Relaxed structures from a DFT study of an adlayer of MeCp on Al/Sc-terminated Al3Sc(111)

They can include metastable forms and reference structures, such as a clean host or a free molecule. Learned potentials proposed many of the starting structures, and made any amorphous part.

A slab (Al84C6H7Sc28), relaxed in rev-vdW-DF2 with the first 56 atoms held:
125
Lattice="15.3199 0 0 -7.66 13.2674 0 0 0 27.5" pbc="T T F"
Sc 0 0 6
Al 7.66 0 6
Al 2.736 0.948 6
Al 10.396 0.948 6
Sc 5.471 1.895 6
Al 13.131 1.895 6
Al 0.547 2.843 6
Al 8.207 2.843 6
Al 3.283 3.791 6
Sc 10.943 3.791 6
Al -1.641 4.738 6
Al 6.019 4.738 6
Sc 1.094 5.686 6
Al 8.754 5.686 6
Al -3.83 6.634 6
Al 3.83 6.634 6
Al -1.094 7.581 6
Sc 6.566 7.581 6
Al 1.641 8.529 6
Al 9.301 8.529 6
Sc -3.283 9.477 6
Al 4.377 9.477 6
Al -0.547 10.424 6
Al 7.113 10.424 6
Al -5.471 11.372 6
Sc 2.189 11.372 6
Al -2.736 12.32 6
Al 4.924 12.32 6
Al 6.019 0.316 8.364
Al 13.678 0.316 8.364
Al 1.094 1.264 8.364
Sc 8.754 1.264 8.364
Al 3.83 2.211 8.364
Al 11.49 2.211 8.364
Sc -1.094 3.159 8.364
Al 6.566 3.159 8.364
Al 1.641 4.107 8.364
Al 9.301 4.107 8.364
Sc 4.377 5.054 8.364
Al 12.037 5.054 8.364
Al -0.547 6.002 8.364
Al 7.113 6.002 8.364
Al 2.189 6.95 8.364
Sc 9.848 6.95 8.364
Al -2.736 7.897 8.364
Al 4.924 7.897 8.364
Sc 0 8.845 8.364
Al 7.66 8.845 8.364
Al -4.924 9.793 8.364
Al 2.736 9.793 8.364
Al -2.189 10.74 8.364
Sc 5.471 10.74 8.364
Al 0.547 11.688 8.364
Al 8.207 11.688 8.364
Sc -4.377 12.636 8.364
Al 3.283 12.636 8.364
Sc 12.04 0.633 10.733
Sc 2.194 2.536 10.718
Sc 7.663 4.425 10.731
Sc -2.186 6.319 10.732
Sc 3.285 8.217 10.73
Sc 8.758 10.107 10.72
Sc -1.093 12.007 10.727
Al 4.36 0.609 10.767
Al -0.536 1.573 10.829
Al 7.15 1.578 10.779
Al 9.825 2.506 10.779
Al 4.92 3.51 10.776
Al 12.612 3.483 10.752
Al -0.02 4.41 10.765
Al 2.774 5.373 10.778
Al 10.386 5.404 10.771
Al 5.453 6.296 10.776
Al 0.54 7.297 10.772
Al 8.243 7.258 10.778
Al -4.394 8.189 10.779
Al -1.607 9.156 10.778
Al 6.006 9.185 10.761
Al 1.072 10.087 10.774
Al 3.854 11.043 10.752
Al -3.835 11.09 10.766
Al 6.579 12.013 10.829
Al -6.029 12.959 10.828
Al 1.63 12.982 10.776
Al 2.805 0.925 13.136
Sc 5.481 1.901 13.06
Al 13.11 2.01 13.117
Al 0.53 2.932 13.14
Sc 10.936 3.808 13.054
Sc 1.098 5.703 13.059
Sc 6.563 7.572 13.061
Sc -3.276 9.479 13.063
Al 7.057 10.355 13.127
Sc 2.179 11.368 13.054
Al 4.866 12.225 13.107
Al -5.392 11.38 13.151
Al 7.678 0.023 13.268
Al 10.388 0.958 13.277
Al 8.215 2.827 13.271
Al 3.295 3.808 13.275
Al -1.635 4.737 13.264
Al 6.002 4.743 13.27
Al 8.77 5.711 13.267
Al 3.836 6.614 13.265
Al 11.472 6.648 13.268
Al -1.082 7.608 13.264
Al 1.62 8.537 13.263
Al 9.304 8.52 13.275
Al 4.38 9.483 13.264
Al -0.539 10.408 13.261
Al -2.739 12.328 13.251
Sc 15.297 0.013 13.511
C 14.164 0.78 15.635
C 6.452 12.627 15.643
H 13.304 1.448 15.694
H 5.551 12.019 15.7
C 0.21 1.166 15.773
C 7.786 12.143 15.775
H 0.571 2.184 15.917
H 8.073 11.102 15.92
C -6.657 13.26 15.9
H -4.703 12.327 16.013
H 2.987 0.836 16.1
C -5.243 13.208 16.389
H -5.243 13.155 17.491

A slab (Al84C6H7Sc28), relaxed in rev-vdW-DF2 with the first 56 atoms held:
125
Lattice="15.3199 0 0 -7.66 13.2674 0 0 0 27.5" pbc="T T F"
Sc 0 0 6
Al 7.66 0 6
Al 2.736 0.948 6
Al 10.396 0.948 6
Sc 5.471 1.895 6
Al 13.131 1.895 6
Al 0.547 2.843 6
Al 8.207 2.843 6
Al 3.283 3.791 6
Sc 10.943 3.791 6
Al -1.641 4.738 6
Al 6.019 4.738 6
Sc 1.094 5.686 6
Al 8.754 5.686 6
Al -3.83 6.634 6
Al 3.83 6.634 6
Al -1.094 7.581 6
Sc 6.566 7.581 6
Al 1.641 8.529 6
Al 9.301 8.529 6
Sc -3.283 9.477 6
Al 4.377 9.477 6
Al -0.547 10.424 6
Al 7.113 10.424 6
Al -5.471 11.372 6
Sc 2.189 11.372 6
Al -2.736 12.32 6
Al 4.924 12.32 6
Al 6.019 0.316 8.364
Al 13.678 0.316 8.364
Al 1.094 1.264 8.364
Sc 8.754 1.264 8.364
Al 3.83 2.211 8.364
Al 11.49 2.211 8.364
Sc -1.094 3.159 8.364
Al 6.566 3.159 8.364
Al 1.641 4.107 8.364
Al 9.301 4.107 8.364
Sc 4.377 5.054 8.364
Al 12.037 5.054 8.364
Al -0.547 6.002 8.364
Al 7.113 6.002 8.364
Al 2.189 6.95 8.364
Sc 9.848 6.95 8.364
Al -2.736 7.897 8.364
Al 4.924 7.897 8.364
Sc 0 8.845 8.364
Al 7.66 8.845 8.364
Al -4.924 9.793 8.364
Al 2.736 9.793 8.364
Al -2.189 10.74 8.364
Sc 5.471 10.74 8.364
Al 0.547 11.688 8.364
Al 8.207 11.688 8.364
Sc -4.377 12.636 8.364
Al 3.283 12.636 8.364
Sc 12.04 0.635 10.731
Sc 2.191 2.524 10.718
Sc 7.661 4.425 10.727
Sc -2.185 6.318 10.734
Sc 3.289 8.221 10.719
Sc 8.757 10.11 10.731
Sc -1.092 12.005 10.731
Al 4.359 0.607 10.778
Al -0.56 1.602 10.761
Al 7.148 1.574 10.777
Al 9.826 2.504 10.773
Al 4.92 3.506 10.762
Al 12.608 3.462 10.752
Al 0.013 4.43 10.829
Al 2.725 5.376 10.827
Al 10.384 5.4 10.775
Al 5.452 6.292 10.772
Al 0.559 7.258 10.828
Al 8.243 7.263 10.781
Al -4.4 8.191 10.78
Al -1.614 9.169 10.751
Al 6.014 9.195 10.777
Al 1.074 10.095 10.765
Al -3.84 11.089 10.771
Al 3.868 11.059 10.778
Al 6.547 11.981 10.776
Al -5.984 12.943 10.778
Al 1.635 12.982 10.772
Sc 5.478 1.897 13.061
Al 0.493 2.771 13.129
Al 3.363 3.798 13.14
Sc 10.932 3.786 13.052
Al -1.701 4.644 13.109
Al 3.895 6.612 13.148
Sc 6.573 7.585 13.063
Al -1.113 7.7 13.114
Al 1.624 8.616 13.136
Sc -3.29 9.494 13.055
Sc 2.192 11.388 13.06
Sc 7.657 13.256 13.06
Al 7.671 0.026 13.264
Al 2.737 0.938 13.273
Al 10.373 0.954 13.263
Al 13.136 1.903 13.266
Al 8.214 2.825 13.26
Al 6.014 4.745 13.251
Al 8.771 5.708 13.268
Al 11.483 6.641 13.278
Al 9.309 8.512 13.272
Al 4.389 9.494 13.277
Al -0.542 10.425 13.262
Al 7.096 10.428 13.269
Al -5.456 11.397 13.267
Al -2.754 12.334 13.268
Al 4.93 12.3 13.266
Sc 1.065 5.69 13.509
C -0.235 5.22 15.627
C 0.064 6.61 15.637
H -1.23 4.781 15.688
H -0.663 7.419 15.702
C 0.993 4.51 15.763
C 1.476 6.751 15.78
H 1.095 3.435 15.904
C 2.05 5.454 15.901
H 2.009 7.689 15.931
H 4.177 5.866 16.029
H 3.759 4.14 16.095
C 3.43 5.146 16.394
H 3.438 5.186 17.497

A slab (Al84C6H7Sc28), relaxed in rev-vdW-DF2 with the first 56 atoms held:
125
Lattice="15.3199 0 0 -7.66 13.2674 0 0 0 27.5" pbc="T T F"
Sc 0 0 6
Al 7.66 0 6
Al 2.736 0.948 6
Al 10.396 0.948 6
Sc 5.471 1.895 6
Al 13.131 1.895 6
Al 0.547 2.843 6
Al 8.207 2.843 6
Al 3.283 3.791 6
Sc 10.943 3.791 6
Al -1.641 4.738 6
Al 6.019 4.738 6
Sc 1.094 5.686 6
Al 8.754 5.686 6
Al -3.83 6.634 6
Al 3.83 6.634 6
Al -1.094 7.581 6
Sc 6.566 7.581 6
Al 1.641 8.529 6
Al 9.301 8.529 6
Sc -3.283 9.477 6
Al 4.377 9.477 6
Al -0.547 10.424 6
Al 7.113 10.424 6
Al -5.471 11.372 6
Sc 2.189 11.372 6
Al -2.736 12.32 6
Al 4.924 12.32 6
Al 6.019 0.316 8.364
Al 13.678 0.316 8.364
Al 1.094 1.264 8.364
Sc 8.754 1.264 8.364
Al 3.83 2.211 8.364
Al 11.49 2.211 8.364
Sc -1.094 3.159 8.364
Al 6.566 3.159 8.364
Al 1.641 4.107 8.364
Al 9.301 4.107 8.364
Sc 4.377 5.054 8.364
Al 12.037 5.054 8.364
Al -0.547 6.002 8.364
Al 7.113 6.002 8.364
Al 2.189 6.95 8.364
Sc 9.848 6.95 8.364
Al -2.736 7.897 8.364
Al 4.924 7.897 8.364
Sc 0 8.845 8.364
Al 7.66 8.845 8.364
Al -4.924 9.793 8.364
Al 2.736 9.793 8.364
Al -2.189 10.74 8.364
Sc 5.471 10.74 8.364
Al 0.547 11.688 8.364
Al 8.207 11.688 8.364
Sc -4.377 12.636 8.364
Al 3.283 12.636 8.364
Sc 12.038 0.634 10.731
Sc 2.189 2.527 10.73
Sc 7.664 4.428 10.726
Sc -2.187 6.321 10.731
Sc 3.286 8.214 10.733
Sc 8.758 10.113 10.73
Sc -1.091 11.999 10.716
Al 4.39 0.643 10.829
Al -0.559 1.609 10.777
Al 7.104 1.583 10.831
Al 9.838 2.505 10.764
Al 4.932 3.467 10.829
Al 12.621 3.473 10.779
Al -0.024 4.402 10.779
Al 2.762 5.377 10.752
Al 10.391 5.406 10.779
Al 5.454 6.313 10.751
Al 0.537 7.299 10.77
Al 8.246 7.268 10.777
Al -4.396 8.191 10.776
Al -1.606 9.152 10.774
Al 6.012 9.195 10.769
Al 1.079 10.083 10.775
Al -3.843 11.087 10.764
Al 3.866 11.051 10.777
Al 6.546 11.984 10.776
Al -5.986 12.941 10.765
Al 1.637 12.985 10.766
Al 7.739 0.001 13.147
Sc 15.314 -0.001 13.06
Al 2.689 0.865 13.142
Al 8.305 2.815 13.128
Sc 10.957 3.797 13.064
Al 3.253 3.901 13.115
Al 5.99 4.844 13.106
Sc 1.086 5.704 13.054
Sc 6.57 7.602 13.052
Sc -3.283 9.473 13.056
Sc 2.197 11.373 13.061
Al -2.79 12.277 13.133
Al -0.541 10.407 13.25
Al 10.397 0.952 13.267
Al 13.151 1.919 13.27
Al 0.539 2.855 13.279
Al -1.631 4.724 13.27
Al 8.767 5.708 13.277
Al 3.836 6.631 13.261
Al 11.474 6.644 13.27
Al -1.081 7.607 13.268
Al 1.625 8.543 13.269
Al 9.31 8.513 13.265
Al 4.39 9.503 13.265
Al 7.093 10.434 13.264
Al -5.465 11.382 13.269
Al 4.935 12.302 13.262
Sc 5.464 1.925 13.511
C 4.529 2.909 15.645
C 5.925 3.194 15.64
H 3.729 3.647 15.705
H 6.378 4.183 15.694
C 4.373 1.502 15.78
C 6.618 1.959 15.779
C 5.664 0.907 15.886
H 3.429 0.977 15.925
H 7.692 1.845 15.917
H -2.493 12.071 16.043
H -0.746 12.404 15.971
C -1.709 12.78 16.35
H -1.661 12.761 17.453

A slab (Al84C6H7Sc28), relaxed in rev-vdW-DF2 with the first 56 atoms held:
125
Lattice="15.3199 0 0 -7.66 13.2674 0 0 0 27.5" pbc="T T F"
Sc 0 0 6
Al 7.66 0 6
Al 2.736 0.948 6
Al 10.396 0.948 6
Sc 5.471 1.895 6
Al 13.131 1.895 6
Al 0.547 2.843 6
Al 8.207 2.843 6
Al 3.283 3.791 6
Sc 10.943 3.791 6
Al -1.641 4.738 6
Al 6.019 4.738 6
Sc 1.094 5.686 6
Al 8.754 5.686 6
Al -3.83 6.634 6
Al 3.83 6.634 6
Al -1.094 7.581 6
Sc 6.566 7.581 6
Al 1.641 8.529 6
Al 9.301 8.529 6
Sc -3.283 9.477 6
Al 4.377 9.477 6
Al -0.547 10.424 6
Al 7.113 10.424 6
Al -5.471 11.372 6
Sc 2.189 11.372 6
Al -2.736 12.32 6
Al 4.924 12.32 6
Al 6.019 0.316 8.364
Al 13.678 0.316 8.364
Al 1.094 1.264 8.364
Sc 8.754 1.264 8.364
Al 3.83 2.211 8.364
Al 11.49 2.211 8.364
Sc -1.094 3.159 8.364
Al 6.566 3.159 8.364
Al 1.641 4.107 8.364
Al 9.301 4.107 8.364
Sc 4.377 5.054 8.364
Al 12.037 5.054 8.364
Al -0.547 6.002 8.364
Al 7.113 6.002 8.364
Al 2.189 6.95 8.364
Sc 9.848 6.95 8.364
Al -2.736 7.897 8.364
Al 4.924 7.897 8.364
Sc 0 8.845 8.364
Al 7.66 8.845 8.364
Al -4.924 9.793 8.364
Al 2.736 9.793 8.364
Al -2.189 10.74 8.364
Sc 5.471 10.74 8.364
Al 0.547 11.688 8.364
Al 8.207 11.688 8.364
Sc -4.377 12.636 8.364
Al 3.283 12.636 8.364
Sc 12.041 0.636 10.73
Sc 2.192 2.523 10.716
Sc 7.661 4.425 10.731
Sc -2.189 6.318 10.73
Sc 3.287 8.219 10.726
Sc 8.756 10.111 10.731
Sc -1.091 12.005 10.732
Al 4.362 0.606 10.776
Al -0.56 1.609 10.762
Al 7.149 1.574 10.778
Al 9.829 2.507 10.776
Al 4.92 3.508 10.767
Al 12.618 3.465 10.766
Al 0.012 4.434 10.829
Al 2.728 5.373 10.832
Al 10.384 5.4 10.777
Al 5.461 6.296 10.763
Al 0.555 7.257 10.829
Al 8.244 7.263 10.779
Al -4.401 8.192 10.779
Al -1.615 9.167 10.752
Al 6.014 9.197 10.779
Al 1.077 10.104 10.751
Al -3.84 11.089 10.771
Al 3.869 11.059 10.777
Al 6.547 11.982 10.776
Al -5.983 12.943 10.773
Al 1.635 12.986 10.77
Sc 5.48 1.896 13.062
Al 0.491 2.799 13.128
Al 3.363 3.791 13.15
Sc 10.937 3.789 13.06
Al -1.688 4.657 13.146
Al 3.928 6.607 13.125
Sc 6.58 7.588 13.064
Al -1.123 7.691 13.117
Al 1.613 8.634 13.104
Sc -3.291 9.495 13.054
Sc 2.193 11.392 13.053
Sc 7.659 13.264 13.054
Al 7.673 0.026 13.265
Al 2.742 0.931 13.251
Al 10.376 0.957 13.263
Al 13.138 1.905 13.267
Al 8.218 2.825 13.262
Al 6.019 4.743 13.267
Al 8.774 5.709 13.27
Al 11.482 6.645 13.28
Al 9.312 8.514 13.27
Al 4.391 9.499 13.275
Al -0.542 10.423 13.261
Al 7.097 10.434 13.27
Al -5.458 11.397 13.268
Al -2.752 12.333 13.269
Al 4.933 12.303 13.265
Sc 1.087 5.713 13.512
C 0.228 6.755 15.65
C 1.641 6.936 15.641
H -0.514 7.551 15.708
H 2.166 7.889 15.691
C -0.031 5.363 15.782
C 2.241 5.653 15.778
C 1.213 4.675 15.886
H -1.012 4.91 15.926
H 3.305 5.46 15.913
H 2.328 2.816 15.959
H 0.559 2.615 16.051
C 1.399 3.262 16.348
H 1.458 3.241 17.45

A slab (Al84C6H7Sc28), relaxed in rev-vdW-DF2 with the first 56 atoms held:
125
Lattice="15.3199 0 0 -7.66 13.2674 0 0 0 27.5" pbc="T T F"
Sc 0 0 6
Al 7.66 0 6
Al 2.736 0.948 6
Al 10.396 0.948 6
Sc 5.471 1.895 6
Al 13.131 1.895 6
Al 0.547 2.843 6
Al 8.207 2.843 6
Al 3.283 3.791 6
Sc 10.943 3.791 6
Al -1.641 4.738 6
Al 6.019 4.738 6
Sc 1.094 5.686 6
Al 8.754 5.686 6
Al -3.83 6.634 6
Al 3.83 6.634 6
Al -1.094 7.581 6
Sc 6.566 7.581 6
Al 1.641 8.529 6
Al 9.301 8.529 6
Sc -3.283 9.477 6
Al 4.377 9.477 6
Al -0.547 10.424 6
Al 7.113 10.424 6
Al -5.471 11.372 6
Sc 2.189 11.372 6
Al -2.736 12.32 6
Al 4.924 12.32 6
Al 6.019 0.316 8.364
Al 13.678 0.316 8.364
Al 1.094 1.264 8.364
Sc 8.754 1.264 8.364
Al 3.83 2.211 8.364
Al 11.49 2.211 8.364
Sc -1.094 3.159 8.364
Al 6.566 3.159 8.364
Al 1.641 4.107 8.364
Al 9.301 4.107 8.364
Sc 4.377 5.054 8.364
Al 12.037 5.054 8.364
Al -0.547 6.002 8.364
Al 7.113 6.002 8.364
Al 2.189 6.95 8.364
Sc 9.848 6.95 8.364
Al -2.736 7.897 8.364
Al 4.924 7.897 8.364
Sc 0 8.845 8.364
Al 7.66 8.845 8.364
Al -4.924 9.793 8.364
Al 2.736 9.793 8.364
Al -2.189 10.74 8.364
Sc 5.471 10.74 8.364
Al 0.547 11.688 8.364
Al 8.207 11.688 8.364
Sc -4.377 12.636 8.364
Al 3.283 12.636 8.364
Sc 12.039 0.634 10.73
Sc 2.192 2.53 10.731
Sc 7.663 4.419 10.716
Sc -2.189 6.321 10.729
Sc 3.282 8.214 10.727
Sc 8.76 10.112 10.727
Sc -1.093 12.007 10.73
Al 4.358 0.609 10.778
Al -0.553 1.611 10.771
Al 7.148 1.571 10.779
Al 9.832 2.501 10.774
Al 4.911 3.503 10.766
Al 12.623 3.47 10.775
Al -0.02 4.402 10.775
Al 2.763 5.359 10.759
Al 10.393 5.399 10.756
Al 5.483 6.325 10.834
Al 0.533 7.295 10.776
Al 8.195 7.271 10.827
Al -4.394 8.186 10.771
Al -1.606 9.159 10.779
Al 6.027 9.152 10.829
Al 1.069 10.088 10.78
Al -3.835 11.089 10.778
Al 3.856 11.065 10.752
Al 6.546 11.993 10.758
Al -5.98 12.952 10.779
Al 1.631 12.984 10.772
Sc 0.003 0.016 13.059
Sc 5.469 1.888 13.062
Sc 10.952 3.79 13.053
Sc 1.086 5.684 13.059
Al 8.838 5.692 13.118
Al 3.773 6.553 13.118
Sc -3.271 9.482 13.063
Al 4.346 9.589 13.104
Al 7.08 10.521 13.121
Sc 2.182 11.388 13.059
Al 5.962 4.682 13.153
Al 9.383 8.502 13.159
Al 7.673 0.024 13.269
Al 2.741 0.928 13.267
Al 10.378 0.962 13.269
Al 13.144 1.922 13.263
Al 8.21 2.83 13.261
Al 0.526 2.851 13.265
Al 3.289 3.798 13.27
Al -1.633 4.721 13.261
Al -3.832 6.638 13.259
Al -1.077 7.604 13.268
Al 1.628 8.538 13.272
Al -0.539 10.408 13.268
Al -5.458 11.388 13.281
Al -2.751 12.327 13.27
Al 4.929 12.324 13.258
Sc 6.555 7.594 13.517
C 5.231 7.825 15.643
H 4.15 7.955 15.68
C 6.197 8.87 15.666
H 5.98 9.935 15.713
C 5.929 6.589 15.777
C 7.482 8.273 15.794
H 5.466 5.612 15.906
C 7.319 6.86 15.896
H 8.418 8.811 15.94
H 8.145 4.862 16.015
H 9.368 6.16 16.02
C 8.358 5.886 16.358
H 8.375 5.865 17.462

A slab (Al84C12H14Sc28), relaxed in rev-vdW-DF2 with the first 56 atoms held:
138
Lattice="15.3199 0 0 -7.66 13.2674 0 0 0 27.5" pbc="T T F"
Sc 0 0 6
Al 7.66 0 6
Al 2.736 0.948 6
Al 10.396 0.948 6
Sc 5.471 1.895 6
Al 13.131 1.895 6
Al 0.547 2.843 6
Al 8.207 2.843 6
Al 3.283 3.791 6
Sc 10.943 3.791 6
Al -1.641 4.738 6
Al 6.019 4.738 6
Sc 1.094 5.686 6
Al 8.754 5.686 6
Al -3.83 6.634 6
Al 3.83 6.634 6
Al -1.094 7.581 6
Sc 6.566 7.581 6
Al 1.641 8.529 6
Al 9.301 8.529 6
Sc -3.283 9.477 6
Al 4.377 9.477 6
Al -0.547 10.424 6
Al 7.113 10.424 6
Al -5.471 11.372 6
Sc 2.189 11.372 6
Al -2.736 12.32 6
Al 4.924 12.32 6
Al 6.019 0.316 8.364
Al 13.678 0.316 8.364
Al 1.094 1.264 8.364
Sc 8.754 1.264 8.364
Al 3.83 2.211 8.364
Al 11.49 2.211 8.364
Sc -1.094 3.159 8.364
Al 6.566 3.159 8.364
Al 1.641 4.107 8.364
Al 9.301 4.107 8.364
Sc 4.377 5.054 8.364
Al 12.037 5.054 8.364
Al -0.547 6.002 8.364
Al 7.113 6.002 8.364
Al 2.189 6.95 8.364
Sc 9.848 6.95 8.364
Al -2.736 7.897 8.364
Al 4.924 7.897 8.364
Sc 0 8.845 8.364
Al 7.66 8.845 8.364
Al -4.924 9.793 8.364
Al 2.736 9.793 8.364
Al -2.189 10.74 8.364
Sc 5.471 10.74 8.364
Al 0.547 11.688 8.364
Al 8.207 11.688 8.364
Sc -4.377 12.636 8.364
Al 3.283 12.636 8.364
Sc 12.036 0.63 10.722
Sc 2.19 2.532 10.726
Sc 7.659 4.425 10.735
Sc -2.179 6.328 10.716
Sc 3.287 8.216 10.734
Sc 8.757 10.102 10.721
Sc -1.094 12.01 10.737
Al 4.355 0.603 10.764
Al -0.533 1.565 10.809
Al 7.137 1.571 10.751
Al 9.857 2.54 10.835
Al 4.912 3.509 10.774
Al 12.563 3.497 10.799
Al -0.027 4.401 10.761
Al 2.773 5.372 10.779
Al 10.402 5.364 10.827
Al 5.445 6.294 10.78
Al 0.546 7.301 10.769
Al 8.237 7.266 10.756
Al -4.397 8.188 10.758
Al -1.599 9.164 10.767
Al 6.004 9.194 10.764
Al 1.073 10.086 10.77
Al 3.861 11.041 10.76
Al -3.832 11.086 10.752
Al 6.577 12.009 10.838
Al -6.031 12.954 10.825
Al 1.622 12.974 10.755
Sc 5.466 1.892 13.047
Al 13.167 1.982 13.028
Sc -3.271 9.482 13.041
Al 10.334 0.878 13.129
Al 8.139 2.759 13.113
Al 0.522 2.928 13.124
Sc 1.099 5.701 13.056
Al 8.731 5.804 13.132
Al -3.855 6.708 13.136
Sc 6.552 7.586 13.056
Al -5.385 11.378 13.116
Sc 2.174 11.355 13.051
Al 4.864 12.241 13.139
Al 2.816 0.92 13.155
Al -1.592 4.736 13.16
Al 7.052 10.371 13.157
Al 7.667 0.011 13.28
Al 3.292 3.805 13.291
Al 6.003 4.742 13.292
Al 3.831 6.614 13.283
Al -1.078 7.608 13.255
Al 1.623 8.532 13.276
Al 9.302 8.532 13.264
Al 4.378 9.483 13.279
Al -0.542 10.406 13.274
Al -2.74 12.32 13.273
Sc 0.001 0.006 13.549
Sc 10.898 3.8 13.553
C 14.076 0.355 15.702
H 13.015 0.594 15.735
C -0.164 1.282 15.717
C 10.648 2.532 15.723
H 8.489 3.142 15.692
C 9.54 3.424 15.655
C 1.044 0.54 15.821
H 10.584 1.447 15.791
H -0.244 2.366 15.757
C 10.045 4.751 15.765
C 6.967 12.315 15.811
C 11.825 3.315 15.873
C 11.46 4.69 15.92
H 9.444 5.654 15.87
H 6.396 11.395 15.929
C -6.939 12.422 15.909
H 2.039 0.964 15.955
H 12.829 2.936 16.047
H -1.941 5.696 16.016
H -3.342 6.79 16.029
H 8.998 10.345 15.968
H -4.975 11.512 16.034
C -2.976 5.811 16.373
C -6.013 11.33 16.351
H -2.946 5.836 17.476
H -6.016 11.272 17.453

A slab (Al84C12H14Sc28), relaxed in rev-vdW-DF2 with the first 56 atoms held:
138
Lattice="15.3199 0 0 -7.66 13.2674 0 0 0 27.5" pbc="T T F"
Sc 0 0 6
Al 7.66 0 6
Al 2.736 0.948 6
Al 10.396 0.948 6
Sc 5.471 1.895 6
Al 13.131 1.895 6
Al 0.547 2.843 6
Al 8.207 2.843 6
Al 3.283 3.791 6
Sc 10.943 3.791 6
Al -1.641 4.738 6
Al 6.019 4.738 6
Sc 1.094 5.686 6
Al 8.754 5.686 6
Al -3.83 6.634 6
Al 3.83 6.634 6
Al -1.094 7.581 6
Sc 6.566 7.581 6
Al 1.641 8.529 6
Al 9.301 8.529 6
Sc -3.283 9.477 6
Al 4.377 9.477 6
Al -0.547 10.424 6
Al 7.113 10.424 6
Al -5.471 11.372 6
Sc 2.189 11.372 6
Al -2.736 12.32 6
Al 4.924 12.32 6
Al 6.019 0.316 8.364
Al 13.678 0.316 8.364
Al 1.094 1.264 8.364
Sc 8.754 1.264 8.364
Al 3.83 2.211 8.364
Al 11.49 2.211 8.364
Sc -1.094 3.159 8.364
Al 6.566 3.159 8.364
Al 1.641 4.107 8.364
Al 9.301 4.107 8.364
Sc 4.377 5.054 8.364
Al 12.037 5.054 8.364
Al -0.547 6.002 8.364
Al 7.113 6.002 8.364
Al 2.189 6.95 8.364
Sc 9.848 6.95 8.364
Al -2.736 7.897 8.364
Al 4.924 7.897 8.364
Sc 0 8.845 8.364
Al 7.66 8.845 8.364
Al -4.924 9.793 8.364
Al 2.736 9.793 8.364
Al -2.189 10.74 8.364
Sc 5.471 10.74 8.364
Al 0.547 11.688 8.364
Al 8.207 11.688 8.364
Sc -4.377 12.636 8.364
Al 3.283 12.636 8.364
Sc 12.037 0.636 10.73
Sc 2.192 2.53 10.73
Sc 7.668 4.423 10.708
Al 2.769 5.37 10.747
Sc -2.187 6.32 10.731
Sc 3.283 8.214 10.725
Sc 8.762 10.114 10.736
Al 3.859 11.063 10.749
Sc -1.092 12.001 10.72
Al 4.39 0.637 10.834
Al -0.559 1.614 10.768
Al 7.099 1.584 10.831
Al 9.827 2.494 10.773
Al 4.933 3.461 10.815
Al 12.623 3.472 10.776
Al -0.023 4.401 10.777
Al 10.395 5.405 10.761
Al 5.485 6.337 10.813
Al 0.535 7.296 10.772
Al 8.197 7.274 10.829
Al -4.396 8.184 10.768
Al -1.604 9.153 10.776
Al 6.029 9.154 10.827
Al 1.07 10.081 10.776
Al -3.838 11.084 10.761
Al 6.544 11.995 10.751
Al -5.988 12.946 10.753
Al 1.634 12.984 10.752
Sc -0.009 0.014 13.046
Sc 2.188 11.386 13.047
Al 7.743 0.01 13.126
Al 2.676 0.866 13.12
Sc 10.959 3.792 13.054
Al 3.263 3.886 13.121
Al 5.973 4.763 13.06
Sc 1.086 5.697 13.054
Al 8.83 5.688 13.143
Al 3.785 6.582 13.128
Sc -3.273 9.466 13.054
Al 4.345 9.593 13.107
Al 7.074 10.531 13.115
Al -2.79 12.248 13.142
Al 8.27 2.83 13.176
Al 9.387 8.501 13.159
Al 10.392 0.961 13.265
Al 13.145 1.923 13.272
Al 0.536 2.852 13.283
Al -1.631 4.724 13.276
Al -3.828 6.633 13.265
Al -1.075 7.603 13.278
Al 1.631 8.544 13.288
Al -0.543 10.415 13.284
Al -5.464 11.377 13.289
Al 4.925 12.33 13.262
Sc 6.563 7.618 13.55
Sc 5.449 1.88 13.553
H 3.019 1.459 15.712
C 4.091 1.648 15.672
C 4.708 2.928 15.723
H 4.16 7.655 15.736
C 5.248 7.705 15.695
C 6.024 8.896 15.665
H 5.636 9.912 15.683
C 5.12 0.666 15.782
H 4.185 3.881 15.774
C 7.394 8.527 15.783
C 6.368 1.331 15.929
C 6.112 2.729 15.851
C 6.145 6.609 15.851
C 7.471 7.111 15.936
H 8.23 9.217 15.893
H -2.697 12.862 15.897
H 8.532 1.251 16.027
H 6.861 3.505 16.003
H 5.853 5.574 16.012
H 9.611 6.796 16.04
H 8.655 5.298 16.091
H 0.077 12.925 16.07
C 7.648 0.707 16.392
C 8.674 6.353 16.407
H 7.681 0.718 17.495
H 8.708 6.368 17.511
